Relaxed structures from a DFT study of these cases:
- a Si dangling bond (backed by two Si and one O) with P in place of the Si near the interface of HfO2 on Si(001)
- a Si dangling bond (backed by two Si and one O) near the interface of HfO2 on Si(001)

They can include metastable forms and reference structures, such as a clean host or a free molecule. Learned potentials proposed many of the starting structures, and made any amorphous part.

A periodic cell (H3Hf39O90PSi103, charge +1, net moment 1 μB), relaxed in r2SCAN:
236
Lattice="10.8885 0 0 0 10.8885 0 -0.3885 -0.5417 31.6355" pbc="T T T"
O 1.336 9.346 0.161
O 1.194 4.141 0.28
Si 7.644 8.381 0.378
Si 0.165 10.475 0.393
Si 5.37 10.713 0.423
Si 2.412 3.069 0.533
Si 10.871 5.185 0.645
Si 7.455 3.175 0.727
Si 5.836 4.968 0.714
Si 2.401 8.214 0.677
Si 1.24 1.309 1.668
Si 9.332 9.473 1.688
Si 6.543 1.337 1.839
Si 9.307 4.022 1.921
Si 3.982 4.101 1.919
Si 6.701 6.79 1.889
Si 3.935 9.498 1.869
Si 1.146 6.743 1.959
Si 8.019 -0.023 3.104
Si 10.731 2.597 3.138
Si 2.555 0.01 3.166
Si 5.286 8.12 3.22
Si 10.633 8.148 3.193
Si 5.224 2.655 3.277
Si 2.591 5.438 3.263
Si 8.054 5.466 3.29
Si 9.358 1.299 4.532
Si 1.194 4.012 4.519
Si 1.161 9.518 4.51
Si 6.669 9.512 4.518
Si 3.878 1.311 4.616
Si 6.632 4.059 4.568
Si 3.915 6.801 4.613
Si 9.387 6.801 4.645
Si 5.293 -0.046 5.914
Si 10.701 -0.042 5.92
Si 2.528 2.691 5.946
Si 8.007 2.682 5.905
Si 5.271 5.412 5.947
Si 10.761 5.394 5.923
Si 2.521 8.164 5.916
Si 7.99 8.165 5.94
Si 1.164 1.328 7.278
Si 6.64 1.324 7.284
Si 9.37 4.048 7.259
Si 3.901 4.051 7.303
Si 1.204 6.769 7.299
Si 6.635 6.791 7.28
Si 3.912 9.497 7.265
Si 9.352 9.5 7.308
Si 2.549 -0.027 8.617
Si 10.713 2.698 8.646
Si 8.014 5.424 8.612
Si 5.256 8.13 8.64
Si 7.989 -0.032 8.679
Si 5.272 2.683 8.66
Si 2.558 5.414 8.687
Si 10.711 8.125 8.664
Si 3.875 1.321 10.003
Si 9.363 1.349 10.007
Si 1.179 4.041 10.03
Si 6.655 4.081 9.968
Si 3.935 6.774 10.03
Si 9.352 6.753 10.019
Si 1.21 9.5 9.983
Si 6.599 9.481 10.017
Si -0.133 -0.008 11.343
Si 8.016 2.75 11.345
Si 5.217 -0.045 11.376
Si 2.532 2.672 11.411
Si 5.304 5.396 11.382
Si 10.72 5.407 11.409
Si 2.559 8.147 11.366
Si 7.942 8.081 11.376
Si 6.571 1.422 12.603
Si 9.357 9.493 12.588
Si 3.936 4.032 12.722
Si 1.242 6.765 12.722
Si 1.175 1.321 12.811
Si 9.363 4.059 12.79
Si 6.622 6.715 12.82
Si 3.876 9.481 12.786
Si 7.979 0.05 13.813
Si 10.688 8.145 13.969
Si 5.279 2.686 14.128
Si 2.645 5.41 14.105
Si 2.538 -0.037 14.201
Si -0.157 2.726 14.197
Si 7.996 5.347 14.23
Si 5.212 8.08 14.151
Si 6.67 9.601 15.14
Si 9.154 1.362 15.332
Si 9.463 6.764 15.415
Si 1.106 9.428 15.437
Si 3.963 1.312 15.544
Si 1.3 4.095 15.513
Si 6.638 3.933 15.62
Si 3.937 6.707 15.644
Si 8.1 8.351 16.45
Si 10.297 -0.26 16.562
Si 5.573 0.02 16.744
Si 0.344 5.878 16.735
Si 1.996 7.628 16.669
P 7.777 2.356 16.93
Si 2.908 2.962 16.895
Si 5.178 5.168 17.114
O 9.161 9.496 17.19
O 6.668 1.163 17.293
O 6.95 7.659 17.314
O 4.034 4.009 17.555
O 10.579 0.43 18.023
O 5.025 9.941 17.954
H 2.18 8.056 18.072
O 0.001 5.42 18.237
O 2.335 2.304 18.264
O 5.752 5.738 18.533
Hf 5.978 8.001 19.059
Hf 9.228 10.237 19.32
O 7.726 8.974 19.396
Hf 0.995 1.399 19.473
O 1.672 10.293 19.533
O 3.915 7.893 19.563
Hf 3.677 10.008 19.706
O 10.575 2.839 19.784
O 8.58 6.146 19.838
O 8.081 0.901 19.878
O 4.334 1.064 19.929
O 5.982 3.009 20.036
Hf 10.114 4.854 19.98
Hf 3.952 3.169 20.235
O 10.121 8.742 20.299
O 2.487 4.556 20.485
Hf 6.839 4.947 20.452
O 5.497 9.719 20.607
O 8.511 3.776 20.675
O 10.487 0.376 20.784
Hf 6.249 0.894 20.778
O 6.525 7.122 20.751
O 2.093 1.971 21.069
O 4.822 5.057 21.056
Hf 3.339 6.615 21.138
Hf 8.396 7.849 21.175
Hf 9.21 2.007 21.391
O 0.353 5.28 21.545
Hf 0.863 9.576 21.477
O 1.528 7.645 21.575
O 2.956 10.07 21.627
O 7.637 9.896 21.875
O 7.309 1.938 22.188
O 4.059 2.875 22.253
Hf 1.664 3.814 22.292
O 4.425 7.673 22.321
O 9.146 6.348 22.411
O 6.907 4.941 22.499
O 5.245 0.457 22.641
O -0.219 2.828 22.559
Hf 3.199 0.861 22.754
O 10.191 8.738 22.845
Hf 5.708 9.112 22.754
O 3.042 5.44 22.931
Hf 0.168 6.769 23.003
Hf 5.025 4.533 23.232
O 7.428 7.968 23.243
O 1.084 -0.241 23.257
O 9.231 0.774 23.392
O 2.044 2.262 23.684
Hf 8.629 9.761 23.717
Hf 7.846 6.013 24.019
Hf 0.214 1.482 24.093
Hf 6.79 1.493 24.102
O 0.872 5.044 24.06
O 1.643 7.735 24.344
O 5.996 3.255 24.415
O 6.688 10.358 24.427
O 3.307 -0.253 24.496
O 5.736 6.001 24.512
O 4.978 8.595 24.75
O 9.942 6.661 24.837
Hf 2.626 5.998 24.952
O 3.673 4.246 25.089
O 8.556 4.424 25.212
Hf 1.665 9.578 25.272
O 0.26 2.864 25.543
O 5.135 1.337 25.587
O 8.88 9.622 25.704
O 0.733 0.401 25.796
O 8.008 1.519 25.762
Hf 10.525 4.807 25.769
O 7.66 7.049 25.842
Hf 4.793 10.277 25.896
Hf 5.684 7.261 26.098
Hf 4.394 2.999 26.404
O 1.419 5.663 26.547
O 3.669 6.839 26.49
Hf 9.418 7.775 26.573
O 0.362 8.707 26.739
Hf 7.807 3.296 26.847
O 3.065 9.488 26.789
O 5.947 4.196 26.897
O 6.242 9.204 27.047
Hf 8.023 -0.128 27.309
O 2.52 2.7 27.341
Hf 0.491 1.831 27.364
O 9.784 3.386 27.359
O 9.902 5.995 27.51
O 4.504 0.33 27.937
O 9.832 0.5 27.867
O 7.104 1.706 28.012
Hf 2.338 6.673 28.118
O 6.129 6.739 28.111
O 8.905 8.901 28.216
O 1.445 0.225 28.554
O 7.834 4.329 28.743
O 3.684 5.298 28.68
Hf -0.058 9.724 28.689
O 4.742 2.958 28.767
Hf 3.135 9.934 28.807
Hf 5.866 4.896 28.879
Hf 10.099 4.629 29.019
O 1.656 8.467 29.007
O 0.543 2.981 29.094
O 6.949 -0.436 29.19
Hf 2.519 3.627 29.153
O 1.208 5.373 29.185
Hf 6.383 8.486 29.171
Hf 5.645 1.171 29.273
O 4.403 8.46 29.254
O 7.498 7.357 30.491
O 10.213 10.24 30.517
O 4.441 -0.019 30.654
O 2.788 2.432 30.74
O 5.365 4.867 30.799
H 7.287 2.292 30.887
O 9.772 5.117 30.917
H 2.666 6.992 31.161
O 6.102 9.024 31.59

A periodic cell (H3Hf39O90PSi103, charge +2), relaxed in r2SCAN:
236
Lattice="10.8885 0 0 0 10.8885 0 -0.3885 -0.5417 31.6355" pbc="T T T"
O 1.351 9.34 0.167
O 1.201 4.133 0.294
Si 7.658 8.381 0.376
Si 0.176 10.466 0.388
Si 5.387 10.717 0.424
Si 2.423 3.064 0.528
Si 10.879 5.179 0.642
Si 7.47 3.171 0.726
Si 5.849 4.961 0.71
Si 2.418 8.207 0.67
Si 1.253 1.302 1.663
Si 9.347 9.466 1.689
Si 6.56 1.334 1.843
Si 9.317 4.017 1.924
Si 3.997 4.093 1.917
Si 6.714 6.785 1.885
Si 3.95 9.493 1.864
Si 1.161 6.737 1.954
Si 8.034 -0.031 3.105
Si 10.748 2.59 3.135
Si 2.568 0.003 3.162
Si 5.299 8.113 3.217
Si 10.649 8.141 3.191
Si 5.239 2.65 3.278
Si 2.606 5.43 3.259
Si 8.065 5.46 3.291
Si 9.367 1.3 4.527
Si 1.202 4.011 4.512
Si 1.169 9.519 4.505
Si 6.676 9.511 4.514
Si 3.884 1.311 4.609
Si 6.637 4.06 4.566
Si 3.922 6.802 4.608
Si 9.393 6.802 4.639
Si 5.301 -0.049 5.912
Si 10.712 -0.044 5.92
Si 2.536 2.689 5.945
Si 8.016 2.679 5.905
Si 5.278 5.41 5.947
Si 10.77 5.39 5.921
Si 2.529 8.162 5.916
Si 7.998 8.162 5.941
Si 1.165 1.335 7.272
Si 6.638 1.33 7.277
Si 3.9 4.058 7.296
Si 9.37 4.053 7.252
Si 1.202 6.776 7.291
Si 6.634 6.796 7.275
Si 3.912 9.504 7.26
Si 9.352 9.508 7.302
Si 2.551 -0.024 8.618
Si 10.715 2.701 8.646
Si 8.015 5.425 8.613
Si 5.258 8.135 8.64
Si 7.989 -0.028 8.68
Si 5.273 2.687 8.659
Si 2.558 5.416 8.687
Si 10.712 8.128 8.665
Si 3.869 1.335 9.998
Si 9.356 1.36 10.001
Si 1.172 4.052 10.025
Si 6.646 4.09 9.963
Si 3.927 6.785 10.023
Si 9.344 6.763 10.014
Si 1.203 9.513 9.979
Si 6.594 9.492 10.013
Si -0.139 0.001 11.345
Si 8.01 2.758 11.347
Si 5.213 -0.036 11.38
Si 2.528 2.68 11.415
Si 5.297 5.406 11.381
Si 10.715 5.415 11.412
Si 7.937 8.089 11.379
Si 2.554 8.155 11.366
Si 6.561 1.435 12.6
Si 9.349 9.503 12.586
Si 3.929 4.045 12.716
Si 1.234 6.775 12.717
Si 1.165 1.333 12.808
Si 9.352 4.071 12.787
Si 6.613 6.726 12.816
Si 3.865 9.494 12.78
Si 7.972 0.058 13.823
Si 10.682 8.155 13.974
Si 5.275 2.7 14.132
Si 2.638 5.421 14.11
Si 2.527 -0.029 14.202
Si -0.17 2.735 14.2
Si 7.984 5.356 14.234
Si 5.199 8.088 14.154
Si 6.649 9.614 15.134
Si 9.141 1.378 15.339
Si 9.45 6.774 15.41
Si 1.097 9.439 15.441
Si 3.953 1.325 15.529
Si 1.284 4.106 15.504
Si 6.63 3.947 15.625
Si 3.925 6.72 15.647
Si 8.082 8.363 16.462
Si 10.285 -0.249 16.568
Si 0.334 5.891 16.745
Si 1.988 7.643 16.678
Si 5.56 0.031 16.752
P 7.764 2.369 16.943
Si 2.893 2.97 16.895
Si 5.167 5.18 17.119
O 9.146 9.505 17.18
O 6.652 1.179 17.286
O 6.924 7.667 17.303
O 4.02 4.019 17.533
O 5.005 9.951 17.944
O 10.568 0.431 18.026
H 2.176 8.069 18.08
O 2.319 2.296 18.247
O -0.005 5.419 18.237
O 5.741 5.742 18.534
Hf 5.972 7.997 19.079
Hf 9.224 10.237 19.331
O 7.729 8.964 19.386
Hf 0.993 1.4 19.483
O 1.666 10.292 19.53
O 3.91 7.891 19.562
Hf 3.669 10.007 19.711
O 10.57 2.837 19.783
O 8.573 6.138 19.831
O 8.076 0.902 19.875
O 4.335 1.061 19.927
O 5.986 3.009 20.031
Hf 10.108 4.85 19.989
Hf 3.959 3.165 20.261
O 10.122 8.737 20.296
O 2.49 4.549 20.488
Hf 6.841 4.939 20.465
O 5.5 9.709 20.595
O 8.512 3.773 20.69
O 10.483 0.374 20.786
Hf 6.248 0.884 20.78
O 6.526 7.118 20.76
O 2.097 1.969 21.071
O 4.824 5.051 21.066
Hf 3.335 6.609 21.143
Hf 8.402 7.846 21.179
Hf 9.207 2.001 21.4
O 0.355 5.276 21.545
Hf 0.86 9.57 21.48
O 1.527 7.641 21.576
O 2.952 10.065 21.627
O 7.643 9.888 21.864
O 7.302 1.931 22.189
O 4.07 2.861 22.267
Hf 1.659 3.81 22.298
O 4.421 7.672 22.319
O 9.145 6.34 22.405
O 6.909 4.931 22.507
O 5.242 0.439 22.638
O -0.22 2.824 22.561
Hf 3.197 0.85 22.764
O 10.188 8.731 22.838
Hf 5.71 9.102 22.756
O 3.042 5.435 22.933
Hf 0.167 6.764 23.005
Hf 5.027 4.528 23.244
O 7.432 7.965 23.244
O 1.082 -0.247 23.258
O 9.231 0.771 23.388
O 2.042 2.256 23.684
Hf 8.63 9.759 23.718
Hf 7.848 6.01 24.021
Hf 0.213 1.476 24.096
Hf 6.788 1.489 24.106
O 0.87 5.038 24.059
O 1.639 7.729 24.344
O 6.001 3.253 24.431
O 6.694 10.353 24.425
O 3.304 -0.262 24.5
O 5.736 6 24.512
O 4.981 8.592 24.747
O 9.939 6.657 24.835
Hf 2.625 5.994 24.953
O 3.674 4.242 25.088
O 8.556 4.42 25.209
Hf 1.663 9.571 25.276
O 0.26 2.858 25.545
O 5.132 1.329 25.579
O 8.889 9.618 25.703
O 0.732 0.394 25.798
O 8.012 1.515 25.759
Hf 10.524 4.799 25.767
O 7.659 7.043 25.844
Hf 4.795 10.271 25.896
Hf 5.682 7.256 26.099
Hf 4.396 2.994 26.402
O 1.417 5.654 26.545
O 3.667 6.834 26.49
Hf 9.415 7.768 26.573
O 0.365 8.697 26.748
Hf 7.804 3.296 26.842
O 3.068 9.478 26.79
O 5.944 4.199 26.897
O 6.245 9.203 27.044
Hf 8.026 -0.127 27.305
O 2.521 2.697 27.338
Hf 0.492 1.826 27.366
O 9.781 3.38 27.359
O 9.902 5.988 27.509
O 4.503 0.329 27.933
O 9.834 0.494 27.869
O 7.101 1.706 28.004
Hf 2.328 6.666 28.114
O 6.127 6.739 28.112
O 8.901 8.896 28.216
O 1.446 0.219 28.555
O 7.833 4.328 28.742
O 3.68 5.301 28.685
Hf -0.056 9.718 28.683
O 4.741 2.959 28.764
Hf 3.138 9.927 28.802
Hf 5.865 4.896 28.875
Hf 10.094 4.622 29.016
O 1.664 8.461 29.012
O 0.543 2.976 29.096
Hf 2.52 3.625 29.147
O 6.955 -0.432 29.188
O 1.203 5.368 29.187
Hf 6.402 8.488 29.163
Hf 5.645 1.171 29.265
O 4.426 8.48 29.274
O 7.51 7.357 30.492
O 10.216 10.227 30.518
O 4.459 -0.003 30.668
O 2.795 2.432 30.738
O 5.369 4.863 30.8
H 7.312 2.288 30.892
O 9.772 5.106 30.921
H 2.683 6.984 31.156
O 6.123 9.03 31.607

A periodic cell (H3Hf39O90PSi103), relaxed in r2SCAN:
236
Lattice="10.8885 0 0 0 10.8885 0 -0.3885 -0.5417 31.6355" pbc="T T T"
O 6.595 9.685 0.098
O 1.42 9.435 0.157
O 1.23 4.211 0.306
Si 7.692 8.458 0.419
Si 0.2 10.509 0.392
Si 5.506 10.849 0.548
Si 2.418 3.107 0.572
Si -0.003 5.242 0.637
Si 5.893 5.004 0.709
Si 2.478 8.302 0.692
Si 7.529 3.229 0.779
Si 1.248 1.36 1.7
Si 9.396 9.522 1.736
Si 4.031 4.146 1.924
Si 1.191 6.817 1.941
Si 6.733 6.846 1.897
Si 4 9.595 1.897
Si 6.649 1.433 1.974
Si 9.354 4.1 1.974
Si 8.106 0.038 3.179
Si 2.593 0.079 3.193
Si 10.772 2.667 3.18
Si 5.332 8.192 3.24
Si 10.699 8.205 3.225
Si 5.271 2.744 3.339
Si 2.635 5.504 3.256
Si 8.09 5.548 3.32
Si 1.248 4.085 4.543
Si 1.214 9.585 4.547
Si 9.423 1.371 4.599
Si 6.678 4.148 4.619
Si 3.957 6.869 4.627
Si 6.72 9.573 4.556
Si 3.916 1.383 4.651
Si 9.432 6.872 4.676
Si 5.337 0.024 5.944
Si 8.054 2.764 5.945
Si 10.807 5.464 5.949
Si 2.571 8.231 5.944
Si 10.764 0.028 5.966
Si 2.574 2.768 5.98
Si 5.311 5.5 5.984
Si 8.04 8.235 5.976
Si 1.22 1.401 7.323
Si 6.684 1.403 7.313
Si 3.949 4.127 7.337
Si 9.423 4.123 7.303
Si 1.249 6.84 7.327
Si 6.683 6.868 7.32
Si 3.96 9.562 7.303
Si 9.401 9.574 7.343
Si 8.059 5.502 8.65
Si 2.598 0.044 8.657
Si 8.038 0.054 8.698
Si 5.319 2.765 8.692
Si 10.765 2.77 8.688
Si 2.601 5.492 8.715
Si 5.303 8.203 8.68
Si 10.758 8.201 8.69
Si 3.933 1.392 10.034
Si 9.413 1.418 10.045
Si 6.705 4.157 10.01
Si 1.254 9.567 10.023
Si 6.649 9.575 10.036
Si 1.24 4.111 10.069
Si 3.981 6.837 10.071
Si 9.4 6.836 10.053
Si 5.266 0.03 11.408
Si -0.087 0.063 11.388
Si 2.605 2.751 11.45
Si 8.058 2.814 11.377
Si -0.123 5.485 11.429
Si 5.352 5.471 11.428
Si 2.607 8.219 11.4
Si 7.995 8.198 11.387
Si 6.611 1.491 12.648
Si 9.384 9.589 12.656
Si 1.259 1.38 12.831
Si 4.017 4.083 12.793
Si 9.412 4.125 12.804
Si 1.29 6.829 12.75
Si 6.666 6.851 12.821
Si 3.92 9.561 12.819
Si 7.993 0.144 13.904
Si -0.155 8.216 13.994
Si 2.696 5.473 14.13
Si 5.354 2.723 14.223
Si -0.088 2.793 14.187
Si 8.032 5.479 14.175
Si 5.262 8.194 14.206
Si 2.609 0.039 14.254
Si 6.667 9.737 15.27
Si 9.224 1.486 15.369
Si 9.503 6.815 15.412
Si 1.347 4.142 15.523
Si 1.157 9.491 15.458
Si 6.774 4.042 15.621
Si 4.056 1.318 15.664
Si 3.979 6.776 15.66
Si 8.112 8.381 16.457
Si 10.323 -0.206 16.554
Si 0.379 5.912 16.749
Si 2.025 7.672 16.685
P 8.277 2.909 16.817
Si 2.929 2.992 16.922
Si 5.473 -0.103 17.077
Si 5.219 5.205 17.099
O 9.206 9.515 17.168
O 6.963 7.646 17.287
O 4.061 4.061 17.517
O 4.664 9.563 17.845
O 10.597 0.45 18.023
H 2.173 8.071 18.097
O 6.302 0.652 18.205
O 2.352 2.382 18.321
O 0.048 5.454 18.253
O 5.765 5.753 18.537
Hf 5.945 7.961 19.043
O 7.73 8.928 19.349
Hf 9.245 10.181 19.284
Hf 0.995 1.359 19.478
O 1.609 10.227 19.511
O 3.866 7.767 19.613
Hf 3.585 9.878 19.703
O 8.223 0.897 19.831
O 10.58 2.801 19.79
O 8.547 6.1 19.801
O 4.162 0.977 19.934
O 5.899 2.98 19.913
Hf 10.084 4.805 19.938
Hf 3.885 3.113 20.215
O 10.125 8.671 20.258
Hf 6.235 0.885 20.362
Hf 6.806 4.921 20.414
O 2.443 4.503 20.503
O 5.478 9.665 20.492
O 8.468 3.732 20.624
O 10.507 0.324 20.805
O 6.507 7.108 20.759
O 4.791 4.996 21.043
O 2.055 1.935 21.092
Hf 3.298 6.538 21.154
Hf 8.401 7.802 21.155
Hf 9.163 1.958 21.358
O 0.297 5.199 21.531
Hf 0.799 9.501 21.475
O 1.48 7.563 21.584
O 2.866 9.998 21.642
O 7.661 9.764 21.814
O 7.217 1.836 21.982
O 4.057 2.805 22.24
Hf 1.607 3.737 22.293
O 4.387 7.634 22.31
O 9.099 6.268 22.391
O 6.872 4.921 22.456
O 5.224 0.36 22.563
O -0.259 2.763 22.57
Hf 3.228 0.814 22.688
Hf 5.702 9.064 22.651
O 10.111 8.628 22.79
O 3.022 5.342 22.947
Hf 0.121 6.682 22.986
Hf 5.022 4.444 23.215
O 7.397 7.913 23.266
O 0.922 10.487 23.32
O 9.106 0.759 23.362
O 2.005 2.147 23.664
Hf 8.592 9.697 23.682
Hf 6.755 1.414 23.902
O 0.827 4.959 24.044
Hf 7.79 5.969 23.988
Hf 0.167 1.403 24.07
O 6.141 3.215 24.317
O 1.599 7.628 24.346
O 3.235 -0.325 24.434
O 6.646 10.297 24.376
O 5.665 5.937 24.498
O 4.946 8.54 24.696
O 9.89 6.598 24.82
Hf 2.599 5.885 24.934
O 3.656 4.115 25.098
O 8.518 4.372 25.154
Hf 1.594 9.51 25.197
O 5.044 1.329 25.451
O 0.198 2.786 25.522
O 7.919 1.429 25.703
Hf 10.458 4.726 25.741
O 8.841 9.548 25.669
O 0.695 0.341 25.802
Hf 4.78 10.248 25.772
O 7.591 6.958 25.858
Hf 5.612 7.221 26.063
Hf 4.275 2.865 26.46
O 1.366 5.531 26.513
O 3.609 6.746 26.486
Hf 9.358 7.706 26.544
Hf 7.694 3.225 26.715
O 0.307 8.638 26.721
O 3.057 9.389 26.691
O 5.836 4.111 26.861
O 6.194 9.186 26.994
Hf 7.95 -0.148 27.232
Hf 0.396 1.766 27.345
O 9.671 3.3 27.314
O 2.403 2.635 27.368
O 9.857 5.921 27.481
O 9.765 0.413 27.849
O 4.417 0.348 27.861
O 7.052 1.69 27.958
Hf 2.201 6.555 28.073
O 6.003 6.728 28.118
O 8.836 8.815 28.2
O 1.378 0.148 28.531
Hf 3.055 9.851 28.619
O 7.752 4.316 28.68
O 3.571 5.25 28.722
Hf -0.137 9.653 28.669
O 4.654 2.924 28.763
Hf 5.778 4.85 28.83
O 1.627 8.375 28.946
Hf 9.945 4.545 28.987
O 6.932 -0.444 29.118
O 0.413 2.907 29.096
Hf 6.411 8.483 29.131
Hf 5.586 1.133 29.226
Hf 2.388 3.573 29.173
O 1.087 5.293 29.169
O 4.47 8.681 29.383
O 7.501 7.436 30.526
O 10.194 10.193 30.516
O 4.676 0.239 30.843
O 2.722 2.408 30.754
O 5.412 4.853 30.782
O 9.734 5.077 30.906
H 7.389 2.303 30.964
H 2.743 7.071 31.181

A periodic cell (H3Hf39O90PSi103), relaxed in HSE06:
236
Lattice="10.8885 0 0 0 10.8885 0 -0.3885 -0.5417 31.6355" pbc="T T T"
O 1.337 9.355 0.187
O 1.184 4.138 0.309
Si 7.639 8.395 0.402
Si 0.168 10.484 0.407
Si 5.373 10.725 0.449
Si 2.406 3.075 0.56
Si 5.835 4.974 0.739
Si 10.869 5.189 0.662
Si 2.396 8.227 0.716
Si 7.447 3.185 0.773
Si 1.235 1.317 1.693
Si 9.331 9.485 1.705
Si 6.538 1.342 1.872
Si 9.306 4.036 1.945
Si 3.977 4.108 1.94
Si 6.695 6.802 1.907
Si 3.933 9.513 1.895
Si 1.138 6.748 1.982
Si 8.018 -0.017 3.126
Si 2.55 0.021 3.19
Si 10.726 2.606 3.157
Si 5.281 8.129 3.24
Si 10.626 8.154 3.21
Si 5.214 2.662 3.298
Si 2.587 5.445 3.282
Si 8.048 5.478 3.307
Si 1.192 4.018 4.538
Si 1.155 9.524 4.527
Si 6.667 9.518 4.537
Si 3.871 1.32 4.641
Si 9.354 1.308 4.553
Si 6.626 4.067 4.582
Si 3.91 6.808 4.632
Si 9.38 6.809 4.665
Si 5.289 -0.041 5.924
Si 10.696 -0.037 5.93
Si 7.999 2.69 5.914
Si 10.756 5.4 5.933
Si 2.514 8.169 5.926
Si 2.521 2.698 5.962
Si 5.266 5.417 5.957
Si 7.984 8.171 5.953
Si 1.157 1.332 7.291
Si 6.635 1.33 7.296
Si 3.898 4.056 7.318
Si 9.364 4.053 7.269
Si 1.199 6.774 7.312
Si 6.629 6.795 7.292
Si 3.906 9.502 7.276
Si 9.348 9.505 7.321
Si 2.543 -0.024 8.616
Si 10.705 2.701 8.646
Si 8.009 5.429 8.612
Si 5.248 8.133 8.641
Si 7.983 -0.028 8.679
Si 5.266 2.685 8.662
Si 2.553 5.419 8.689
Si 10.705 8.129 8.664
Si 3.87 1.32 10.008
Si 9.357 1.351 10.011
Si 1.172 4.043 10.032
Si 6.653 4.083 9.971
Si 3.93 6.777 10.037
Si 9.346 6.756 10.023
Si 1.207 9.502 9.985
Si 6.593 9.483 10.018
Si -0.138 -0.008 11.333
Si 8.011 2.751 11.336
Si 5.21 -0.045 11.366
Si 2.524 2.672 11.397
Si 5.299 5.396 11.372
Si 10.714 5.409 11.398
Si 7.935 8.082 11.363
Si 2.554 8.15 11.36
Si 6.566 1.422 12.595
Si 9.347 9.495 12.579
Si 3.927 4.031 12.711
Si 1.232 6.769 12.716
Si 1.17 1.32 12.803
Si 9.359 4.059 12.784
Si 6.616 6.716 12.812
Si 3.871 9.481 12.783
Si 7.968 0.049 13.786
Si 10.677 8.144 13.945
Si 5.264 2.683 14.101
Si 2.636 5.408 14.078
Si 5.209 8.079 14.132
Si 2.531 -0.036 14.184
Si -0.159 2.726 14.18
Si 7.994 5.349 14.209
Si 6.675 9.594 15.132
Si 9.152 1.352 15.305
Si 9.461 6.765 15.404
Si 1.096 9.423 15.413
Si 3.958 1.308 15.536
Si 1.303 4.093 15.502
Si 6.628 3.928 15.589
Si 3.932 6.695 15.616
Si 8.105 8.351 16.42
Si 10.292 -0.265 16.542
Si 1.987 7.612 16.628
Si 5.569 0.02 16.713
Si 0.336 5.868 16.702
P 7.768 2.352 16.877
Si 2.909 2.96 16.868
Si 5.175 5.161 17.086
O 9.163 9.495 17.187
O 6.668 1.164 17.256
O 6.966 7.674 17.316
O 4.034 4.005 17.543
O 10.583 0.423 18.006
H 2.183 8.04 18.031
O 5.029 9.96 17.953
O -0.019 5.423 18.21
O 2.338 2.311 18.25
O 5.752 5.734 18.507
Hf 5.983 8.009 19.032
Hf 9.228 10.235 19.3
Hf 0.997 1.4 19.444
O 7.726 8.976 19.407
O 1.68 10.304 19.527
O 3.918 7.908 19.558
Hf 3.688 10.018 19.696
O 10.578 2.839 19.78
O 8.081 0.892 19.886
O 4.329 1.077 19.947
O 8.586 6.147 19.854
Hf 10.118 4.854 19.953
O 5.972 3.011 20.056
Hf 3.942 3.18 20.218
O 10.113 8.754 20.303
Hf 6.836 4.954 20.443
O 2.487 4.574 20.485
O 8.51 3.776 20.647
O 5.496 9.738 20.612
O 6.524 7.12 20.726
O 10.492 0.382 20.764
Hf 6.247 0.909 20.781
O 2.09 1.989 21.05
O 4.819 5.067 21.048
Hf 3.344 6.628 21.13
Hf 8.386 7.848 21.166
Hf 9.215 2.013 21.369
O 0.343 5.281 21.535
Hf 0.86 9.585 21.465
O 1.524 7.652 21.571
O 2.949 10.083 21.618
O 7.624 9.891 21.89
O 7.324 1.935 22.194
O 4.037 2.897 22.243
Hf 1.662 3.82 22.279
O 4.428 7.682 22.314
O 9.144 6.362 22.422
O 6.903 4.947 22.495
O 5.243 0.479 22.643
O -0.22 2.826 22.552
Hf 3.195 0.873 22.735
O 10.195 8.745 22.847
Hf 5.706 9.122 22.753
O 3.042 5.456 22.926
Hf 0.164 6.774 22.994
Hf 5.018 4.544 23.22
O 7.42 7.966 23.24
O 1.089 -0.235 23.252
O 9.243 0.763 23.395
O 2.04 2.265 23.668
Hf 8.625 9.76 23.712
Hf 7.844 6.014 24.019
Hf 0.215 1.486 24.082
Hf 6.778 1.495 24.101
O 0.874 5.054 24.056
O 1.639 7.74 24.342
O 5.958 3.246 24.406
O 6.681 10.363 24.422
O 3.316 -0.249 24.486
O 5.745 5.996 24.517
O 9.943 6.656 24.839
O 4.985 8.591 24.756
Hf 2.62 6.007 24.944
O 3.67 4.261 25.08
O 8.556 4.423 25.224
Hf 1.67 9.59 25.258
O 0.257 2.864 25.54
O 5.138 1.334 25.606
O 8.866 9.614 25.703
O 0.743 0.411 25.785
O 7.992 1.519 25.767
Hf 10.526 4.808 25.768
O 7.665 7.048 25.843
Hf 4.796 10.273 25.893
Hf 5.691 7.257 26.103
Hf 4.399 3.011 26.386
O 1.423 5.669 26.544
O 3.67 6.836 26.487
Hf 9.427 7.776 26.567
O 0.356 8.726 26.724
O 3.067 9.497 26.778
Hf 7.82 3.288 26.866
O 5.957 4.176 26.909
O 6.236 9.19 27.051
Hf 8.034 -0.135 27.315
O 2.535 2.697 27.341
Hf 0.504 1.83 27.356
O 9.799 3.392 27.361
O 9.914 5.996 27.512
O 4.52 0.309 27.948
O 9.845 0.498 27.861
O 7.132 1.695 28.035
Hf 2.352 6.659 28.116
O 6.127 6.727 28.122
O 8.924 8.905 28.211
O 1.454 0.219 28.548
O 7.842 4.323 28.745
O 3.696 5.279 28.678
Hf -0.051 9.726 28.69
O 4.754 2.941 28.782
Hf 3.138 9.928 28.794
Hf 5.869 4.878 28.894
Hf 10.118 4.629 29.024
O 1.66 8.457 28.985
O 0.557 2.978 29.084
O 6.957 -0.454 29.185
Hf 2.53 3.613 29.161
O 1.227 5.36 29.184
Hf 6.373 8.477 29.181
Hf 5.66 1.155 29.279
O 4.396 8.454 29.257
O 7.486 7.375 30.513
O 10.237 10.239 30.523
O 4.464 -0.012 30.669
O 2.773 2.441 30.763
O 5.381 4.848 30.814
H 7.275 2.3 30.932
O 9.793 5.11 30.919
H 2.66 7.009 31.197
O 6.097 9.034 31.616
